Relaxed structures from a DFT study of these cases:
- tricarbonyl(trimethylenemethane)ruthenium adsorbed on a full inhibitor layer of butylphosphonic acid (bound by BuPO3H2 + OH* → PC4H10O3* + H2O; 3.4 per nm²), less one molecule per cell, on amorphous SiO2 with 4.1 OH per nm²
- the reaction [C4H10O3P]* + Ru(tmm)(CO)3 → [C4H10O3P]Ru(tmm)(CO)2* + CO (Ru(tmm)(CO)3 = tricarbonyl(trimethylenemethane)ruthenium) at a full inhibitor layer of butylphosphonic acid (bound by BuPO3H2 + OH* → PC4H10O3* + H2O; 3.4 per nm²), less one molecule per cell, on amorphous SiO2 with 4.1 OH per nm²
- the reaction Ru(tmm)(CO)3 → Ru(tmm)(CO)2* + CO (Ru(tmm)(CO)3 = tricarbonyl(trimethylenemethane)ruthenium) at a full inhibitor layer of butylphosphonic acid (bound by BuPO3H2 + OH* → PC4H10O3* + H2O; 3.4 per nm²) on amorphous SiO2 with 4.1 OH per nm²
- the reaction O-H* + Ru(tmm)(CO)3 → O-Ru(CO)3(tmm·H)* (Ru(tmm)(CO)3 = tricarbonyl(trimethylenemethane)ruthenium) at a full inhibitor layer of butylphosphonic acid (bound by BuPO3H2 + OH* → PC4H10O3* + H2O; 3.4 per nm²), less one molecule per cell, on amorphous SiO2 with 4.1 OH per nm²
- tricarbonyl(trimethylenemethane)ruthenium adsorbed on a full inhibitor layer of butylphosphonic acid (bound by BuPO3H2 + OH* → PC4H10O3* + H2O; 3.4 per nm²) on amorphous SiO2 with 4.1 OH per nm²
- the reaction [C4H10O3P]* + Ru(tmm)(CO)3 → [C4H10O3P]Ru(tmm)(CO)2* + CO (Ru(tmm)(CO)3 = tricarbonyl(trimethylenemethane)ruthenium) at a full inhibitor layer of butylphosphonic acid (bound by BuPO3H2 + OH* → PC4H10O3* + H2O; 3.4 per nm²) on amorphous SiO2 with 4.1 OH per nm²
- the reaction O-H* + Ru(tmm)(CO)3 → O-Ru(CO)3(tmm·H)* (Ru(tmm)(CO)3 = tricarbonyl(trimethylenemethane)ruthenium) at a full inhibitor layer of butylphosphonic acid (bound by BuPO3H2 + OH* → PC4H10O3* + H2O; 3.4 per nm²) on amorphous SiO2 with 4.1 OH per nm²

They can include metastable forms and reference structures, such as a clean host or a free molecule. Learned potentials proposed many of the starting structures, and made any amorphous part.

A slab (C27H63O73P5RuSi29), relaxed in r2SCAN+rVV10 with the first 34 atoms held:
198
Lattice="12.0481 0 0 -0.1842 12.0409 0 0 0 32.5" pbc="T T F"
H 6.495 8.504 6
H 1.397 2.37 6.221
H 5.891 4.253 6.189
H 11.44 11.547 6.236
O 0.269 11.591 6.618
O 0.771 2.226 6.933
O 8.161 3.645 7.092
H 10.633 4.226 7.212
Si 6.606 3.958 7.436
Si 6.571 8.685 7.449
Si 0.771 0.764 7.654
O 7.192 10.182 7.744
H 2.94 4.14 7.884
Si 9.444 3.98 8.027
O 5.941 2.668 8.148
O 7.549 7.546 8.092
O 5.076 8.57 8.086
O 2.237 0.405 8.21
O 6.488 5.182 8.481
O 9.145 0.083 8.704
O 11.695 0.874 8.784
O 9.067 5.368 8.81
O 3.884 10.753 8.875
O 9.703 2.679 8.951
Si 7.654 6.183 8.968
Si 7.948 10.878 9.001
Si 3.326 0.06 9.347
Si 10.2 1.178 9.301
Si 4.285 9.267 9.312
O 8.806 9.659 9.647
O 2.968 8.441 9.835
O 6.863 11.426 10.101
O 5.329 9.28 10.562
O 2.308 11.819 10.685
Si 2.999 4.298 9.333
O 3.018 5.894 9.47
O 4.475 1.161 9.662
Si 5.36 2.518 9.665
O 4.362 3.736 9.992
O 1.776 3.624 10.162
O 7.31 6.473 10.513
Si 2.853 7.026 10.576
O 6.526 2.652 10.797
O 10.332 1.084 10.902
Si 9.202 9.483 11.21
O 1.405 6.804 11.277
O 10.694 10.018 11.417
O 11.725 3.24 11.599
O 4.129 7.04 11.591
Si 1.288 3.318 11.682
O 9.028 7.972 11.742
Si 7.108 11.484 11.714
O 9.047 3.152 11.796
Si 4.99 8.394 11.926
O 7.925 0.872 12.037
Si 10.449 2.315 11.964
Si 7.598 2.446 11.998
Si 7.689 7.079 11.952
Si 2.009 0.318 12.121
O 8.185 10.365 12.098
O 2.008 1.95 12.212
O 0.309 11.881 12.274
O 6.434 7.96 12.517
O 1.67 4.593 12.654
Si 1.124 6.129 12.725
Si 11.468 10.619 12.694
O 5.883 11.317 12.775
O 4.02 9.257 12.895
O 8.046 5.9 12.982
O 0.387 9.397 13.139
O 11.629 6.182 13.263
O 2.721 11.615 13.25
O 10.741 1.725 13.425
O 7.058 2.779 13.501
O 1.878 7.157 13.752
O 10.444 11.166 13.823
H 4.431 5.147 13.915
Si 3.346 10.29 13.949
O 5.124 5.784 14.13
Si 1.12 8.517 14.274
Si 5.899 11.356 14.417
Si 10.282 0.58 14.483
O 9.279 4.16 14.526
Si 8.531 5.566 14.477
O 8.731 0.939 14.726
Si 7.426 1.876 14.818
Si 11.254 6.563 14.815
O 2.263 9.49 14.868
O 7.068 10.358 14.945
O 6.215 0.808 14.99
O 9.641 6.698 14.984
O 4.497 10.78 14.958
O -0.081 7.974 15.233
H 9.74 3.883 15.382
O 7.232 5.74 15.46
P 5.661 5.615 15.617
O 11.193 0.822 15.798
O 11.943 5.463 15.774
H 5.403 7.956 15.895
H 8.755 8.096 15.859
H 3.095 7.008 15.979
O 7.523 2.812 16.133
H 11.643 10.354 16.114
O 9.223 10.753 16.227
O 5.186 4.371 16.251
O 8.002 8.502 16.325
P 7.917 10.079 16.262
C 5.174 7.081 16.512
O 1.04 3.481 16.628
O 10.512 3.589 16.694
P 11.81 4.308 16.853
C 3.69 7.033 16.896
H 0.982 2.499 17.017
C -0.035 10.682 17.087
H 1.058 10.688 17.054
P 11.702 0.369 17.221
H 3.557 9.156 17.281
H 5.375 3.118 17.42
H 3.486 6.098 17.425
H 5.82 7.14 17.394
O 0.839 1.216 17.574
H 5.952 9.891 17.59
H 6.615 11.536 17.569
P 7.404 2.621 17.703
C 6.877 10.476 17.655
H 2.168 8.236 17.81
C 3.263 8.218 17.765
H 11.783 8.698 17.819
H 7.284 4.96 17.853
O 5.863 2.453 17.971
H 8.933 4.362 18.006
H 9.66 0.924 18.09
O 8.163 1.453 18.207
H 10.418 9.74 18.172
C 11.509 9.707 18.15
O 10.557 0.498 18.257
C 7.906 4.211 18.347
C 11.928 5.137 18.436
H 0.855 5.636 18.478
H 11.158 5.917 18.474
H 3.079 0.699 18.62
C 7.612 10.24 18.977
H 8.561 10.782 18.953
H 7.852 9.175 19.084
C 3.816 8.153 19.183
H 4.91 8.15 19.196
H 4.327 11.826 19.344
O 3.298 4.229 19.438
C 3.57 0.297 19.498
H 0.452 3.348 19.496
H 10.784 3.677 19.538
C 0.017 9.941 19.545
H 1.111 9.972 19.502
C 11.768 4.155 19.599
H 3.482 7.244 19.689
H 7.56 6.495 19.836
H 3.488 9.01 19.775
C 7.798 4.358 19.862
H 9.227 5.964 19.922
H 11.745 10.923 19.906
H 1.114 1.193 19.983
H 6.565 11.772 20.025
C 3.425 3.315 20.12
H 6.769 4.17 20.184
H -0.072 7.877 20.198
H 5.855 10.171 20.216
C 6.805 10.716 20.176
C 8.221 5.755 20.305
H 8.419 3.605 20.357
C 11.618 8.859 20.518
H 10.526 8.812 20.574
C 2.586 12.001 20.632
C 1.641 0.812 20.849
C 11.935 4.822 20.959
H 0.889 5.262 21.023
H 11.23 5.656 21.046
Ru 3.64 1.761 21.21
C 5.536 1.851 21.443
H -0.051 9.037 21.527
C 7.563 10.542 21.484
H 8.499 11.106 21.463
O 6.665 1.845 21.635
H 7.807 9.491 21.66
H 4.239 11.108 21.723
H 1.061 0.675 21.753
C 8.202 5.925 21.817
C 3.306 11.65 21.818
H 0.398 3.026 22.051
H 10.724 3.403 22.062
C 11.724 3.843 22.105
H 8.521 6.926 22.113
H 7.199 5.76 22.217
H 8.871 5.207 22.297
H 6.981 10.898 22.336
H 2.751 11.488 22.735
C 3.187 2.568 22.882
H 11.837 4.328 23.075
O 2.877 3.036 23.88

A slab (C27H63O73P5RuSi29), relaxed in r2SCAN+rVV10 with the first 34 atoms held:
198
Lattice="12.0481 0 0 -0.1842 12.0409 0 0 0 32.5" pbc="T T F"
H 6.495 8.504 6
H 1.397 2.37 6.221
H 5.891 4.253 6.189
H 11.44 11.547 6.236
O 0.269 11.591 6.618
O 0.771 2.226 6.933
O 8.161 3.645 7.092
H 10.633 4.226 7.212
Si 6.606 3.958 7.436
Si 6.571 8.685 7.449
Si 0.771 0.764 7.654
O 7.192 10.182 7.744
H 2.94 4.14 7.884
Si 9.444 3.98 8.027
O 5.941 2.668 8.148
O 7.549 7.546 8.092
O 5.076 8.57 8.086
O 2.237 0.405 8.21
O 6.488 5.182 8.481
O 9.145 0.083 8.704
O 11.695 0.874 8.784
O 9.067 5.368 8.81
O 3.884 10.753 8.875
O 9.703 2.679 8.951
Si 7.654 6.183 8.968
Si 7.948 10.878 9.001
Si 3.326 0.06 9.347
Si 10.2 1.178 9.301
Si 4.285 9.267 9.312
O 8.806 9.659 9.647
O 2.968 8.441 9.835
O 6.863 11.426 10.101
O 5.329 9.28 10.562
O 2.308 11.819 10.685
Si 2.998 4.298 9.332
O 3.014 5.893 9.468
O 4.474 1.162 9.663
Si 5.358 2.519 9.664
O 4.362 3.738 9.992
O 1.779 3.62 10.162
O 7.309 6.47 10.514
Si 2.853 7.026 10.575
O 6.524 2.656 10.796
O 10.33 1.086 10.902
Si 9.197 9.483 11.213
O 1.406 6.808 11.278
O 10.686 10.02 11.436
O 11.721 3.247 11.586
O 4.131 7.037 11.587
Si 1.284 3.318 11.679
O 9.024 7.972 11.744
Si 7.104 11.486 11.713
O 9.044 3.156 11.795
Si 4.989 8.392 11.926
O 7.921 0.874 12.035
Si 10.448 2.323 11.956
Si 7.595 2.448 11.995
Si 7.688 7.076 11.954
Si 2.005 0.314 12.122
O 8.181 10.366 12.099
O 1.997 1.947 12.214
O 0.307 11.871 12.281
O 6.432 7.956 12.518
O 1.662 4.593 12.653
Si 1.12 6.132 12.724
Si 11.461 10.617 12.715
O 5.874 11.318 12.765
O 4.015 9.251 12.893
O 8.046 5.896 12.984
O 0.367 9.389 13.168
O 11.623 6.197 13.254
O 2.717 11.61 13.252
O 10.748 1.737 13.417
O 7.058 2.786 13.498
O 1.876 7.155 13.754
H 4.499 5.093 13.864
O 10.447 11.176 13.85
Si 3.344 10.285 13.95
O 5.132 5.778 14.112
Si 1.116 8.508 14.292
Si 5.896 11.352 14.408
Si 10.284 0.603 14.479
O 9.28 4.159 14.548
Si 8.532 5.566 14.481
O 8.728 0.936 14.71
Si 7.423 1.872 14.809
Si 11.25 6.554 14.812
O 2.264 9.482 14.873
O 7.075 10.361 14.924
O 6.21 0.807 14.977
O 9.637 6.704 14.982
O 4.499 10.772 14.954
O -0.071 7.95 15.261
H 9.708 3.9 15.424
O 7.233 5.735 15.467
P 5.661 5.605 15.602
O 11.915 5.405 15.729
O 11.171 0.871 15.805
H 5.381 7.941 15.874
H 8.727 8.099 15.872
H 3.079 6.995 15.978
O 7.528 2.797 16.132
O 5.187 4.354 16.224
H 11.423 10.333 16.221
O 7.96 8.491 16.326
P 7.867 10.07 16.277
O 9.17 10.749 16.308
C 5.162 7.066 16.495
O 10.444 3.648 16.793
H 1.004 10.761 16.793
O 0.973 3.575 16.928
P 11.727 4.395 16.944
C 3.682 7.006 16.889
C -0.057 10.733 17.061
P 11.672 0.408 17.23
H 0.892 2.538 17.232
H 5.333 3.079 17.323
H 3.516 9.123 17.301
H 3.484 6.061 17.403
H 5.814 7.131 17.372
H 5.829 9.869 17.49
H 6.484 11.51 17.503
O 0.798 1.252 17.621
C 6.748 10.453 17.61
P 7.339 2.545 17.687
H 7.472 4.895 17.789
C 3.26 8.173 17.783
O 5.786 2.392 17.88
H 2.167 8.166 17.864
H -0.064 8.815 17.999
H 9.596 0.86 18.068
O 8.062 1.348 18.176
O 10.52 0.519 18.258
H 10.918 6.144 18.35
C 11.771 9.852 18.289
C 7.832 4.092 18.437
H 8.922 4.118 18.4
C 11.753 5.435 18.404
H 0.634 6.017 18.368
O 3.546 12.038 18.407
H 10.715 9.887 18.571
C 7.394 10.231 18.979
H 8.381 10.704 18.987
H 7.551 9.159 19.148
H 1.643 10.269 19.146
C 3.861 8.108 19.182
H 4.954 8.158 19.162
C 3.472 0.684 19.281
O 3.21 4.465 19.439
C 0.598 10.242 19.471
H 0.416 3.837 19.656
C 11.695 4.613 19.692
H 7.412 6.422 19.749
H 3.583 7.177 19.681
H 10.738 4.082 19.755
H 6.204 4.213 19.841
H 3.513 8.94 19.798
H 0.347 11.26 19.776
C 3.119 3.435 19.935
C 7.297 4.28 19.854
H 6.432 11.893 19.886
H 5.553 10.385 20.088
C 6.555 10.827 20.101
C 7.713 5.624 20.44
H 0.731 8.278 20.373
H 7.653 3.469 20.5
H 8.807 5.671 20.501
C 0.448 9.296 20.651
C 1.173 1.51 20.828
Ru 3.069 1.754 20.83
O 0.041 1.389 20.946
C 11.895 5.472 20.935
H 0.826 5.96 20.872
H 11.154 6.279 20.941
H 11.461 9.267 21.003
H 5.827 1.173 21.322
H 1.077 9.599 21.491
C 7.202 10.631 21.465
H 8.19 11.096 21.494
C 5.129 1.901 21.712
H 7.327 9.569 21.69
H 5.492 2.918 21.788
H 6.01 5.874 21.753
C 7.102 5.874 21.811
H 4.029 11.446 21.979
C 11.804 4.671 22.226
H 7.414 6.834 22.223
H 0.547 3.919 22.273
H 10.848 4.146 22.297
H 6.604 11.07 22.267
C 3.555 0.181 22.352
H 7.397 5.095 22.519
C 4.103 1.477 22.612
C 3.144 2.486 22.945
H 2.521 11.89 22.935
H 3.482 3.51 23.049
H 11.902 5.315 23.101
H 2.281 2.208 23.537

A slab (C27H63O73P5RuSi29), relaxed in r2SCAN+rVV10 with the first 34 atoms held:
198
Lattice="12.0481 0 0 -0.1842 12.0409 0 0 0 32.5" pbc="T T F"
H 6.495 8.504 6
H 1.397 2.37 6.221
H 5.891 4.253 6.189
H 11.44 11.547 6.236
O 0.269 11.591 6.618
O 0.771 2.226 6.933
O 8.161 3.645 7.092
H 10.633 4.226 7.212
Si 6.606 3.958 7.436
Si 6.571 8.685 7.449
Si 0.771 0.764 7.654
O 7.192 10.182 7.744
H 2.94 4.14 7.884
Si 9.444 3.98 8.027
O 5.941 2.668 8.148
O 7.549 7.546 8.092
O 5.076 8.57 8.086
O 2.237 0.405 8.21
O 6.488 5.182 8.481
O 9.145 0.083 8.704
O 11.695 0.874 8.784
O 9.067 5.368 8.81
O 3.884 10.753 8.875
O 9.703 2.679 8.951
Si 7.654 6.183 8.968
Si 7.948 10.878 9.001
Si 3.326 0.06 9.347
Si 10.2 1.178 9.301
Si 4.285 9.267 9.312
O 8.806 9.659 9.647
O 2.968 8.441 9.835
O 6.863 11.426 10.101
O 5.329 9.28 10.562
O 2.308 11.819 10.685
Si 2.999 4.3 9.334
O 3.009 5.895 9.48
O 4.474 1.162 9.662
Si 5.36 2.518 9.665
O 4.365 3.739 9.991
O 1.78 3.622 10.164
O 7.306 6.477 10.511
Si 2.849 7.03 10.586
O 6.526 2.647 10.8
O 10.337 1.085 10.9
Si 9.208 9.48 11.206
O 1.407 6.809 11.302
O 10.704 10.007 11.403
O 11.728 3.25 11.596
O 4.128 7.046 11.597
Si 1.291 3.322 11.684
O 9.03 7.97 11.738
Si 7.115 11.481 11.715
O 9.05 3.15 11.789
Si 7.687 7.083 11.95
Si 4.989 8.399 11.929
O 7.932 0.868 12.039
Si 10.455 2.319 11.959
Si 7.604 2.442 11.997
Si 2.011 0.321 12.121
O 8.195 10.363 12.095
O 2.007 1.952 12.213
O 0.312 11.879 12.273
O 6.434 7.965 12.517
O 1.681 4.592 12.66
Si 11.475 10.611 12.682
Si 1.135 6.127 12.752
O 5.896 11.31 12.782
O 4.022 9.264 12.9
O 8.041 5.905 12.978
O 0.403 9.393 13.122
O 2.728 11.625 13.25
O 11.648 6.159 13.316
O 10.756 1.722 13.414
O 7.075 2.773 13.504
O 1.885 7.164 13.774
O 10.436 11.151 13.8
H 4.485 5.077 13.912
Si 3.352 10.302 13.951
O 5.128 5.761 14.137
Si 1.123 8.53 14.277
Si 5.913 11.351 14.425
Si 10.312 0.569 14.468
O 9.297 4.173 14.498
Si 8.541 5.572 14.468
O 8.77 0.946 14.744
Si 7.455 1.872 14.819
Si 11.253 6.587 14.851
O 2.263 9.507 14.87
O 6.248 0.801 14.997
O 9.636 6.717 14.978
O 7.07 10.345 14.963
O 4.503 10.79 14.961
O -0.087 8.009 15.235
H 9.77 3.872 15.341
O 7.247 5.733 15.461
P 5.676 5.609 15.622
O 11.285 0.766 15.745
O 11.904 5.541 15.894
H 5.42 7.954 15.869
H 8.755 8.091 15.855
H 3.11 7.022 15.993
O 7.543 2.82 16.126
O 9.219 10.769 16.248
O 5.207 4.372 16.273
O 8.02 8.501 16.347
P 7.923 10.077 16.281
C 5.196 7.087 16.499
O 1.077 3.537 16.567
O 10.546 3.52 16.605
H 11.229 10.218 16.697
H 0.91 10.603 16.712
P 11.807 4.28 16.849
H 1.075 2.546 16.939
C 3.718 7.045 16.902
P 11.798 0.428 17.193
H 3.596 9.17 17.285
C -0.032 10.729 17.251
H 5.408 3.113 17.431
H 3.515 6.112 17.435
H 5.853 7.155 17.372
O 0.968 1.252 17.477
H 5.978 9.879 17.646
H 6.634 11.528 17.603
P 7.439 2.618 17.696
C 6.901 10.469 17.686
H 7.336 4.955 17.826
C 3.309 8.232 17.775
H 2.217 8.251 17.839
H 9.735 1.002 18.032
O 5.901 2.449 17.978
H 8.976 4.353 18.034
H 0.006 8.088 18.105
O 10.671 0.694 18.226
O 8.204 1.448 18.186
C 7.939 4.206 18.345
C 11.842 4.951 18.508
H 10.489 8.776 18.498
H 3.141 0.584 18.556
H 0.736 5.494 18.641
H 11.03 5.684 18.584
C 0.062 10.17 18.681
C 11.542 8.76 18.805
H 8.632 10.771 18.924
H 1.103 10.179 19.014
C 7.677 10.241 18.988
H 7.908 9.175 19.1
C 3.887 8.17 19.184
H 4.981 8.189 19.18
H 4.412 11.769 19.305
C 3.628 0.191 19.441
H 10.765 3.288 19.368
H 11.565 10.813 19.378
H 0.452 3.133 19.465
O 3.19 4.118 19.451
C 11.682 3.853 19.563
H 3.578 7.252 19.69
H 7.353 6.465 19.814
H 3.552 9.018 19.785
H 1.122 0.969 19.877
C 7.774 4.358 19.854
H 9.057 6.086 19.944
H 6.662 11.791 20.044
C 3.331 3.193 20.114
H 6.754 4.092 20.146
C 11.67 8.244 20.231
C 6.914 10.74 20.206
C 8.064 5.787 20.302
H 5.969 10.19 20.291
H 8.436 3.661 20.377
H 11.217 7.26 20.357
H 0.672 8.166 20.526
C 2.631 11.835 20.546
C 1.64 0.584 20.746
H 11.181 8.926 20.932
C 11.652 4.405 20.984
H 10.849 5.146 21.065
Ru 3.58 1.623 21.176
H 0.537 4.944 21.186
H 8.643 11.176 21.427
C 5.463 1.807 21.45
C 7.719 10.596 21.489
H 1.04 0.397 21.63
O 6.588 1.859 21.659
H 7.99 9.552 21.669
H 4.295 11.006 21.672
C 3.334 11.499 21.747
H 10.509 2.774 21.839
C 7.985 5.95 21.813
H 0.208 2.587 21.985
C 11.443 3.313 22.022
H 8.201 6.975 22.119
H 6.989 5.692 22.18
H 8.7 5.293 22.314
H 7.162 10.953 22.356
H 2.762 11.296 22.644
C 3.052 2.378 22.85
H 11.405 3.722 23.033
O 2.702 2.807 23.852

A slab (C20H57O70P5Si29), relaxed in r2SCAN+rVV10 with the first 34 atoms held:
181
Lattice="12.0481 0 0 -0.1842 12.0409 0 0 0 30" pbc="T T F"
H 6.495 8.504 6
H 1.397 2.37 6.221
H 5.891 4.253 6.189
H 11.44 11.547 6.236
O 0.269 11.591 6.618
O 0.771 2.226 6.933
O 8.161 3.645 7.092
H 10.633 4.226 7.212
Si 6.606 3.958 7.436
Si 6.571 8.685 7.449
Si 0.771 0.764 7.654
O 7.192 10.182 7.744
H 2.94 4.14 7.884
Si 9.444 3.98 8.027
O 5.941 2.668 8.148
O 7.549 7.546 8.092
O 5.076 8.57 8.086
O 2.237 0.405 8.21
O 6.488 5.182 8.481
O 9.145 0.083 8.704
O 11.695 0.874 8.784
O 9.067 5.368 8.81
O 3.884 10.753 8.875
O 9.703 2.679 8.951
Si 7.654 6.183 8.968
Si 7.948 10.878 9.001
Si 3.326 0.06 9.346
Si 10.2 1.178 9.301
Si 4.285 9.267 9.312
O 8.806 9.659 9.647
O 2.968 8.441 9.835
O 6.863 11.426 10.101
O 5.329 9.28 10.562
O 2.308 11.819 10.685
Si 2.996 4.3 9.332
O 3.009 5.895 9.472
O 4.474 1.163 9.662
Si 5.357 2.52 9.664
O 4.362 3.74 9.991
O 1.777 3.621 10.161
O 7.312 6.471 10.515
Si 2.851 7.028 10.58
O 6.522 2.659 10.798
O 10.331 1.085 10.901
Si 9.202 9.483 11.211
O 1.405 6.808 11.288
O 10.693 10.018 11.426
O 11.723 3.247 11.587
O 4.131 7.039 11.589
Si 1.286 3.32 11.68
O 9.026 7.973 11.742
Si 7.108 11.485 11.713
O 9.046 3.155 11.788
Si 4.989 8.393 11.926
O 7.92 0.875 12.033
Si 10.449 2.322 11.955
Si 7.598 2.45 11.994
Si 7.689 7.078 11.956
Si 2.008 0.318 12.122
O 8.188 10.369 12.098
O 2.002 1.95 12.212
O 0.308 11.879 12.278
O 6.432 7.958 12.518
O 1.666 4.593 12.654
Si 1.124 6.131 12.737
Si 11.469 10.617 12.703
O 5.882 11.31 12.769
O 4.017 9.254 12.894
O 8.045 5.902 12.989
O 0.39 9.396 13.143
O 11.631 6.184 13.281
O 2.723 11.616 13.25
O 10.751 1.732 13.414
O 7.066 2.786 13.5
H 4.587 4.979 13.838
O 1.877 7.16 13.763
O 10.45 11.165 13.84
Si 3.348 10.29 13.949
O 5.146 5.717 14.109
Si 1.12 8.521 14.284
Si 5.906 11.35 14.411
Si 10.293 0.592 14.473
O 9.302 4.162 14.519
Si 8.541 5.562 14.48
O 8.737 0.926 14.705
Si 7.435 1.867 14.806
Si 11.251 6.573 14.83
O 2.268 9.491 14.873
O 7.083 10.362 14.935
O 6.219 0.807 14.973
O 9.636 6.707 14.989
O 4.505 10.772 14.954
O -0.084 7.986 15.243
H 9.748 3.886 15.385
O 7.248 5.704 15.478
P 5.675 5.555 15.6
O 11.188 0.842 15.794
O 11.931 5.484 15.805
H 5.345 7.892 15.848
H 8.714 8.096 15.894
H 3.065 6.907 15.96
O 7.548 2.79 16.131
O 5.211 4.304 16.229
H 11.434 10.315 16.235
O 7.949 8.494 16.346
P 7.865 10.073 16.296
O 9.17 10.749 16.334
C 5.147 7.017 16.476
O 1.024 3.499 16.658
O 10.491 3.61 16.71
H 1.016 10.704 16.823
P 11.794 4.32 16.875
C 3.668 6.925 16.87
H 0.984 2.49 17.042
C -0.048 10.713 17.076
P 11.729 0.403 17.21
H 3.469 9.031 17.311
H 5.362 2.985 17.361
H 3.49 5.97 17.375
H 5.798 7.107 17.351
O 0.884 1.231 17.536
H 5.828 9.86 17.499
H 6.453 11.513 17.492
C 6.734 10.463 17.618
P 7.391 2.513 17.684
H 2.127 8.049 17.849
C 3.221 8.071 17.777
O 5.846 2.316 17.904
H 7.184 4.824 18.049
H -0.118 8.809 18.032
H 9.668 0.867 18.066
O 8.147 1.326 18.147
H 8.867 4.289 18.073
O 10.61 0.577 18.268
C 11.734 9.852 18.309
C 7.863 4.06 18.439
C 11.903 5.139 18.465
H 0.801 5.69 18.491
H 11.093 5.875 18.534
H 10.672 9.911 18.564
C 7.369 10.272 18.997
H 8.337 10.781 19.014
C 3.814 7.993 19.179
H 4.904 8.074 19.167
H 7.562 9.207 19.172
H 1.589 10.262 19.218
H 0.545 3.359 19.472
C 0.536 10.217 19.519
H 10.867 3.604 19.571
C 11.827 4.129 19.612
H 3.559 7.043 19.656
H 3.437 8.796 19.814
H 0.276 11.225 19.859
H 6.334 11.901 19.914
C 7.822 4.036 19.966
H 9.114 5.742 20.137
H 5.507 10.361 20.077
C 6.493 10.836 20.109
H 7.408 6.132 20.191
H 8.535 3.293 20.339
H 6.833 3.719 20.314
H 0.664 8.216 20.342
C 8.153 5.408 20.544
C 0.362 9.22 20.655
C -0.046 4.778 20.98
H 0.92 5.294 21.014
H 11.364 9.164 20.969
H 11.239 5.553 21.118
H 0.958 9.489 21.529
C 7.121 10.643 21.481
H 8.095 11.136 21.533
H 7.275 9.583 21.699
H 0.66 3.01 22.013
H 10.963 3.231 22.086
C 11.919 3.759 22.108
C 8.205 5.416 22.064
H 6.494 11.057 22.272
H 8.967 4.726 22.432
H 7.247 5.109 22.491
H 8.44 6.409 22.451
H -0.029 4.232 23.086
